Relaxed surfaces of Ag2CuSbTe4 (I-42m)

Miller indices refer to the conventional cell with roughly a = 6.3 Å, c = 13.0 Å. A slab's termination, or an adsorbate's site, needn't be the most stable one. Unless it was free, the lattice is the bulk crystal's, which may come from another functional.

A (112) slab (6 Ag, 3 Cu, 3 Sb and 12 Te atoms), relaxed in r2SCAN+rVV10 with the first 8 atoms held:
24
Lattice="7.7539 0 0 0 8.7646 0 0 0 22.6934" pbc="T T F"
Te 2.63 4.382 10.815
Te 6.46 2.019 10.992
Te 6.46 6.745 10.992
Te 2.435 0 11.099
Cu 0 0 11.878
Ag 3.877 2.191 11.878
Sb 0 4.382 11.878
Ag 3.877 6.573 11.878
Te 5.003 0 7.321
Te 1.195 2.299 7.257
Te 1.195 6.465 7.257
Te 4.813 4.382 7.728
Ag 6.362 2.216 8.23
Ag 6.362 6.549 8.23
Sb 2.413 0 8.294
Cu 2.355 4.382 8.253
Te 7.641 0 14.429
Te 3.979 2.225 14.664
Te 3.979 6.54 14.664
Te 7.673 4.382 14.795
Cu 5.207 4.382 14.931
Ag 1.358 2.139 15.017
Ag 1.358 6.626 15.017
Sb 5.262 0 15.856

A (112) slab (12 Ag, 6 Cu, 6 Sb and 24 Te atoms), relaxed in r2SCAN+rVV10 with the first 24 atoms held:
48
Lattice="8.7646 0 0 0 15.5078 0 0 0 25.2458" pbc="T T F"
Te 4.382 5.124 10.815
Te 4.382 12.878 10.815
Te 2.019 1.294 10.992
Te 6.745 1.294 10.992
Te 2.019 9.048 10.992
Te 6.745 9.048 10.992
Te 0 5.318 11.099
Te 0 13.072 11.099
Cu 0 0 11.878
Sb 4.382 0 11.878
Ag 2.191 3.877 11.878
Ag 6.573 3.877 11.878
Cu 0 7.754 11.878
Sb 4.382 7.754 11.878
Ag 2.191 11.631 11.878
Ag 6.573 11.631 11.878
Te 0 7.601 14.431
Te 0 15.355 14.431
Te 2.363 3.771 14.607
Te 6.402 3.771 14.607
Te 2.363 11.525 14.607
Te 6.402 11.525 14.607
Te 4.382 0.041 14.714
Te 4.382 7.795 14.714
Te 0 10.467 7.232
Te 2.295 14.156 7.158
Te 6.47 14.156 7.158
Te 2.21 6.553 7.428
Te 6.554 6.553 7.428
Te 4.382 2.991 7.567
Te 4.382 10.641 7.76
Sb 0 5.048 8.289
Cu 4.382 5.414 8.298
Ag 2.169 9.172 8.251
Ag 6.595 9.172 8.251
Sb 0 13.02 8.293
Cu 4.382 13.094 8.259
Ag 2.842 0.969 8.399
Ag 5.923 0.969 8.399
Cu 4.382 2.455 14.937
Ag 2.206 14.089 15.102
Ag 6.559 14.089 15.102
Ag 2.206 6.346 15.215
Ag 6.558 6.346 15.215
Sb 0 2.416 15.649
Cu 4.382 10.302 15.55
Sb 0 10.186 15.673
Te 4.382 8.696 17.457

A (102) slab (10 Ag, 5 Cu, 5 Sb and 20 Te atoms), relaxed in r2SCAN+rVV10:
40
Lattice="6.1975 0 0 0 17.8132 0 0 0 23.5191" pbc="T T F"
Te 1.593 4.074 7.039
Te 2.097 13.115 7.011
Sb 3.336 1.927 7.327
Te 1.414 8.79 7.352
Te 1.273 0.048 7.502
Ag 2.543 6.388 8.029
Cu 2.587 10.909 7.992
Ag 2.509 15.532 8.039
Ag 0.453 13.504 9.143
Te 4.693 11.37 9.209
Ag 0.255 4.299 9.403
Te 4.854 15.706 9.484
Sb 6.122 8.904 9.648
Cu 6.167 0.094 9.694
Te 4.688 6.477 9.683
Te 4.689 2.172 9.812
Ag 3.118 11.233 11.439
Te 1.767 4.624 11.708
Te 1.434 0.101 11.769
Cu 3.212 6.75 11.76
Te 1.767 8.877 11.811
Te 1.434 13.399 11.75
Sb 3.172 15.657 11.76
Ag 3.118 2.267 12.08
Te 4.689 11.328 13.707
Te 4.688 7.024 13.836
Cu 6.167 13.407 13.825
Sb 6.122 4.597 13.871
Te 4.854 15.608 14.035
Ag 0.255 9.202 14.116
Te 4.693 2.131 14.311
Ag 0.453 17.809 14.376
Cu 2.587 2.592 15.527
Ag 2.543 7.113 15.49
Ag 2.509 15.781 15.481
Te 1.273 13.453 16.018
Te 1.414 4.711 16.167
Sb 3.336 11.573 16.192
Te 2.097 0.386 16.508
Te 1.593 9.427 16.481

A (110) slab (6 Ag, 3 Cu, 3 Sb and 12 Te atoms), relaxed in r2SCAN+rVV10 with the first 8 atoms held:
24
Lattice="7.7539 0 0 -2.8003 7.2306 0 0 0 25.5277" pbc="T T F"
Sb 0 0 11.582
Te 0.041 2.836 11.582
Cu 2.477 3.615 11.582
Te 2.324 6.168 11.582
Te 3.771 2.729 13.602
Ag 3.877 0 13.773
Ag -1.4 3.615 13.773
Te -1.506 6.344 13.945
Te 0.01 2.627 7.07
Sb 2.716 3.452 7.105
Te 2.508 6.273 7.07
Cu 7.428 0.223 7.799
Ag -1.347 3.515 9.274
Te -1.44 6.299 9.289
Ag 1.189 7.218 9.274
Te 3.778 2.723 9.604
Sb 2.461 3.626 15.879
Te -0.131 2.536 16.001
Te 2.542 6.437 16.001
Cu -2.66 7.134 16.126
Ag -1.634 4.431 17.208
Ag 0.231 7.154 17.208
Te 3.984 2.583 17.877
Te -2.018 6.695 18.529

A (211) slab (8 Ag, 4 Cu, 4 Sb and 16 Te atoms), relaxed in r2SCAN+rVV10 with the first 12 atoms held:
32
Lattice="7.7539 0 0 0.3235 11.6977 0 0 0 24.7307" pbc="T T F"
Ag 1.4 2.531 10.586
Te 6.571 3.289 11.078
Sb 0.324 10.056 11.263
Te 5.448 11.041 11.661
Ag 6.677 5.883 11.94
Te 4.094 6.77 12.113
Cu 5.277 1.71 12.618
Te 2.842 2.433 12.909
Ag 4.2 9.235 13.295
Te 1.618 9.993 13.786
Sb 2.8 5.062 13.972
Te 0.171 6.048 14.37
Te 5.325 1.307 7.559
Te 3.902 8.426 8.071
Sb 5.233 3.901 8.584
Te 2.513 4.386 8.847
Ag 4.593 10.894 9.015
Cu 7.231 1.44 9.148
Ag 5.745 7.2 9.507
Te 1.803 11.637 9.515
Cu 3.023 6.735 9.743
Te 0.568 7.442 10.217
Ag 1.426 0.927 14.688
Te 6.474 1.588 14.892
Ag 6.217 4.246 15.447
Cu 0.539 8.419 15.46
Te 5.76 9.002 15.607
Ag 3.441 7.723 16.427
Te 3.83 5.032 16.51
Sb 5.776 11.495 16.849
Te 2.606 0.209 17.095
Te 1.707 9.42 17.564

A (111) slab (10 Ag, 5 Cu, 5 Sb and 20 Te atoms), relaxed in r2SCAN+rVV10 with the first 15 atoms held:
40
Lattice="8.7646 0 0 -4.3823 13.5232 0 0 0 24.2365" pbc="T T F"
Te 4.382 0.718 10.452
Ag 2.191 2.316 10.818
Ag 6.573 2.316 10.818
Te -2.019 10.619 11.346
Te 2.019 10.619 11.346
Cu 0 12.103 11.854
Sb 4.382 12.103 11.854
Te 4.382 6.881 12.2
Te 0 6.77 12.525
Ag -2.191 8.367 12.891
Ag 2.191 8.367 12.891
Te 2.019 3.147 13.419
Te 6.745 3.147 13.419
Cu 0 4.631 13.927
Sb 4.382 4.631 13.927
Te -2.191 11.98 7.133
Te 2.191 11.98 7.133
Sb 4.382 0.145 7.69
Cu 4.382 12.753 8.145
Te 0 8.272 8.197
Te 4.382 8.089 8.672
Ag -2.255 9.747 8.738
Ag 2.255 9.747 8.738
Te 2.281 4.538 9.139
Te 6.484 4.538 9.139
Cu 4.382 5.856 9.843
Sb 0 6.019 9.813
Te 0 0.799 10.139
Te 0 12.707 14.326
Ag 2.214 0.738 14.494
Ag 6.551 0.738 14.494
Te 4.382 12.729 14.662
Cu 4.382 10.332 15.362
Te -2.207 9.1 15.592
Te 2.207 9.1 15.592
Ag -1.701 6.475 16.042
Ag 1.701 6.475 16.042
Sb 0 10.723 16.291
Te 0 4.501 16.501
Te 4.382 5.55 16.486

A (101) slab (12 Ag, 6 Cu, 6 Sb and 24 Te atoms), relaxed in r2SCAN+rVV10:
48
Lattice="6.1975 0 0 0 14.2155 0 0 0 31.1326" pbc="T T F"
Te 0.963 4.667 7.602
Te 4.615 12.163 7.972
Te 4.61 7.672 8.865
Cu 6.094 13.892 8.891
Te 1.943 1.013 9.099
Ag 2.909 3.744 9.076
Ag 5.695 10.074 9.389
Sb 0.03 5.711 9.932
Sb 3.037 12.822 10.134
Te 4.682 3.624 11.014
Te 1.554 10.581 11.024
Ag 0.11 1.328 11.117
Ag 3.477 8.57 11.166
Te 1.768 6.508 12.033
Te 4.839 13.509 12.19
Cu 3.077 4.452 12.851
Cu 0.058 11.489 12.892
Te 1.594 2.393 13.317
Te 4.797 9.46 13.453
Ag 0.033 7.16 14.018
Ag 3.114 0.262 14.107
Te 4.503 5.214 14.846
Te 1.511 12.338 14.816
Sb 6.194 3.069 15.545
Sb 3.096 10.148 15.588
Te 4.61 0.88 16.317
Te 1.404 8.003 16.287
Ag 0.015 12.956 17.025
Ag 3.132 6.057 17.114
Te 1.698 3.758 17.679
Te 4.693 10.824 17.815
Cu 3.156 1.728 18.241
Cu 6.176 8.765 18.282
Te 1.74 13.924 18.943
Te 4.866 6.709 19.1
Ag 0.379 4.647 19.967
Ag 3.208 11.89 20.016
Te 4.652 2.636 20.109
Te 1.584 9.593 20.119
Sb 6.136 0.396 20.999
Sb 3.129 7.506 21.201
Ag 2.596 3.144 21.744
Te 5.042 12.204 22.034
Ag 6.007 9.473 22.057
Cu 2.995 13.541 22.242
Te 1.512 5.546 22.267
Te 1.516 1.054 23.161
Te 4.061 8.551 23.531

A (213) slab (10 Ag, 5 Cu, 5 Sb and 20 Te atoms), relaxed in r2SCAN+rVV10 with the first 15 atoms held:
40
Lattice="7.7539 0 0 2.4768 13.635 0 0 0 25.7581" pbc="T T F"
Te 3.983 10.006 10.777
Sb 5.277 7.492 11.005
Te 7.712 11.924 11.416
Ag 9.154 9.605 11.586
Te 1.506 0.265 11.848
Cu 5.277 11.718 12.167
Te 5.43 2.59 12.304
Ag 6.677 0.196 12.748
Te 1.506 4.822 13.101
Sb 2.8 2.308 13.329
Te 5.236 6.74 13.74
Ag 6.677 4.421 13.91
Te 9.26 8.716 14.172
Cu 2.8 6.534 14.491
Te 5.43 11.041 14.628
Te 6.888 11.1 7.351
Te 2.72 13.297 7.65
Te 4.103 1.891 8.282
Ag 4.462 11.457 8.546
Sb 7.958 13.173 8.809
Te 7.722 3.567 9.147
Ag 1.608 1.391 9.318
Te 4.166 5.646 9.281
Cu 7.602 9.992 9.476
Cu 5.335 3.442 9.891
Te 7.904 7.564 10.093
Ag 1.771 5.135 10.406
Ag 6.679 8.593 15.243
Te 9.262 13.356 15.48
Sb 2.803 10.833 15.639
Ag 6.64 13.077 15.792
Te 2.837 1.723 16.15
Cu 0.371 1.645 16.264
Te 6.882 3.764 16.598
Ag 4.24 3.907 16.836
Te 2.87 6.159 17.016
Te 7.056 8.112 17.923
Ag 4.39 8.279 17.867
Sb 8.182 5.628 18.316
Te 2.929 10.494 18.279

A (103) slab (12 Ag, 6 Cu, 6 Sb and 24 Te atoms), relaxed in r2SCAN+rVV10 with the first 18 atoms held:
48
Lattice="6.1975 0 0 0 22.5689 0 0 0 24.9394" pbc="T T F"
Ag 0 7.992 10.713
Ag 3.099 19.276 10.713
Te 4.77 10.292 11.108
Te 1.671 21.577 11.108
Cu 3.099 1.073 11.591
Cu 0 12.358 11.591
Te 1.671 3.139 12.074
Te 4.77 14.423 12.074
Ag 3.099 5.439 12.47
Ag 0 16.724 12.47
Te 1.428 7.539 13.003
Te 4.527 18.824 13.003
Sb 3.099 9.805 13.348
Sb 0 21.089 13.348
Te 4.527 0.786 13.693
Te 1.428 12.071 13.693
Ag 0 2.886 14.226
Ag 3.099 14.171 14.226
Te 0.576 3.88 7.497
Te 4.548 14.92 7.746
Te 4.501 19.226 8.32
Ag 2.799 2.791 8.42
Cu 2.204 5.44 8.465
Te 1.941 7.979 8.708
Cu 5.496 16.988 8.705
Te 1.085 12.739 9.302
Te 4.589 1.208 9.52
Ag 5.722 21.189 9.545
Ag 2.431 10.474 9.717
Te 4.009 6.319 9.935
Sb 2.926 14.775 9.915
Sb 5.804 3.676 10.14
Te 1.343 17.18 10.102
Te 4.766 5.208 14.558
Te 1.565 16.447 14.646
Cu 6.197 7.266 15.093
Cu 3.137 18.468 15.145
Ag 2.501 0.724 15.525
Ag 5.68 11.58 15.497
Te 4.53 9.14 15.649
Te 1.657 20.627 15.58
Ag 5.51 19.522 16.197
Te 4.561 13.777 16.548
Te 1.37 2.866 16.647
Sb 3.222 4.927 16.961
Sb 0.054 15.906 17.038
Te 1.554 7.124 17.08
Te 4.088 17.688 17.438

A (114) slab (8 Ag, 4 Cu, 4 Sb and 16 Te atoms), relaxed in r2SCAN+rVV10 with the first 12 atoms held:
32
Lattice="8.7646 0 0 4.3823 10.8507 0 0 0 24.7339" pbc="T T F"
Te 8.765 6.605 10.949
Cu 4.382 3.771 11.075
Sb 8.765 3.771 11.075
Te 4.382 6.327 11.152
Ag 6.573 7.426 12.367
Ag 10.956 7.426 12.367
Te 6.402 10.157 12.392
Te 11.128 10.157 12.392
Te 4.382 3.065 13.533
Sb 4.382 0.231 13.659
Cu 8.765 0.231 13.659
Te 8.765 2.787 13.736
Te 6.519 7.062 6.953
Te 10.788 6.578 7.214
Ag 7.249 5.005 8.439
Cu 8.684 7.351 8.473
Sb 4.237 7.453 8.546
Te 4.338 10.21 8.466
Te 8.649 9.85 8.692
Te 2.298 3.002 9.677
Ag 6.474 0.04 9.773
Ag 2.151 0.262 9.826
Te 6.422 2.849 9.78
Ag 6.615 4.243 14.426
Ag 2.13 4.286 14.411
Te 6.851 6.808 15.079
Te 10.974 6.861 15.125
Cu 8.909 8.201 15.727
Te 4.675 10.446 16.157
Ag 10.863 10.099 16.343
Te 8.294 10.57 16.375
Sb 4.588 7.697 16.533

A (116) slab (12 Ag, 6 Cu, 6 Sb and 24 Te atoms), relaxed in r2SCAN+rVV10 with the first 20 atoms held:
48
Lattice="8.7646 0 0 0 14.6205 0 0 0 27.8213" pbc="T T F"
Te 0 5.61 11.411
Te 2.019 12.792 11.541
Te 6.745 12.792 11.541
Te 4.382 5.301 11.562
Ag 2.191 6.168 12.952
Ag 6.573 6.168 12.952
Cu 0 13.479 12.952
Sb 4.382 13.479 12.952
Te 4.382 1.669 13.329
Te 0 1.36 13.479
Te 2.363 8.852 13.459
Te 6.402 8.852 13.459
Ag 2.191 2.228 14.869
Ag 6.573 2.228 14.869
Sb 0 9.538 14.869
Cu 4.382 9.538 14.869
Te 0 12.349 15.246
Te 2.019 4.911 15.376
Te 6.745 4.911 15.376
Te 4.382 12.04 15.397
Te 6.483 6.653 7.539
Te 1.976 6.298 7.68
Ag 6.993 4.329 8.639
Cu 8.624 6.7 9.084
Sb 4.203 6.842 9.172
Te 2.277 2.719 9.291
Te 4.292 9.569 9.551
Te 6.541 1.943 9.668
Te 8.653 9.145 9.713
Ag 2.839 0.426 10.421
Cu 4.36 2.763 10.928
Sb 0.048 2.816 11.036
Ag 2.056 10.033 11.001
Ag 6.505 10.106 11.032
Ag 6.517 13.396 16.324
Ag 2.229 13.335 16.364
Sb 4.38 5.84 16.664
Cu 0.009 5.697 16.764
Te 4.764 8.559 17.239
Te 8.406 8.218 17.323
Te 2.474 1.136 17.44
Te 6.595 1.184 17.493
Ag 2.201 8.474 17.53
Cu 4.511 2.457 18.207
Sb 0.221 1.828 19.025
Ag 6.537 4.061 18.99
Te 0.342 4.601 19.108
Te 3.988 4.735 19.189

A (101) slab (12 Ag, 6 Cu, 6 Sb and 24 Te atoms), relaxed in r2SCAN+rVV10 with the first 24 atoms held:
48
Lattice="7.7539 0 0 -2.8003 11.3622 0 0 0 31.7337" pbc="T T F"
Ag 3.877 5.071 11.984
Ag -1.4 10.752 11.984
Te -0.041 1.576 12.778
Te 2.435 7.257 12.778
Cu 5.277 1.08 13.379
Cu 0 6.761 13.379
Te 3.983 3.202 13.98
Te -1.294 8.883 13.98
Ag 1.4 2.77 14.773
Ag 3.877 8.451 14.773
Te 0.153 5.137 15.347
Te 2.63 10.818 15.347
Sb 5.277 4.46 16.167
Sb 0 10.141 16.167
Te 1.506 1.166 16.987
Te 3.983 6.847 16.987
Ag 6.677 0.469 17.562
Ag 1.4 6.15 17.562
Te 5.236 2.655 18.355
Te -0.041 8.337 18.355
Cu 2.8 2.16 18.956
Cu 5.277 7.841 18.956
Te 1.506 4.281 19.557
Te 3.983 9.963 19.557
Te 2.549 0.101 7.459
Te 0.865 8.98 7.832
Te 6.612 2.265 8.414
Cu 0.367 0.287 8.634
Ag 3.999 1.708 9.218
Ag -0.751 7.686 9.532
Te 2.618 4.036 9.732
Te 4.936 9.527 9.89
Sb 0.094 3.388 10.616
Sb 2.253 9.061 10.553
Te -1.257 5.788 11.352
Te 3.992 0.103 11.456
Ag 6.724 3.715 20.514
Ag 1.35 9.399 20.46
Te 5.353 6.118 20.827
Te 3.25 0.678 21.004
Sb 0.433 0.681 21.649
Sb 2.904 5.165 21.851
Ag -1.018 8.238 21.988
Cu 3.522 9.13 21.964
Ag 5.069 2.151 22.246
Te 1.624 7.568 22.637
Te -0.31 2.928 23.182
Te 5.284 9.985 23.526
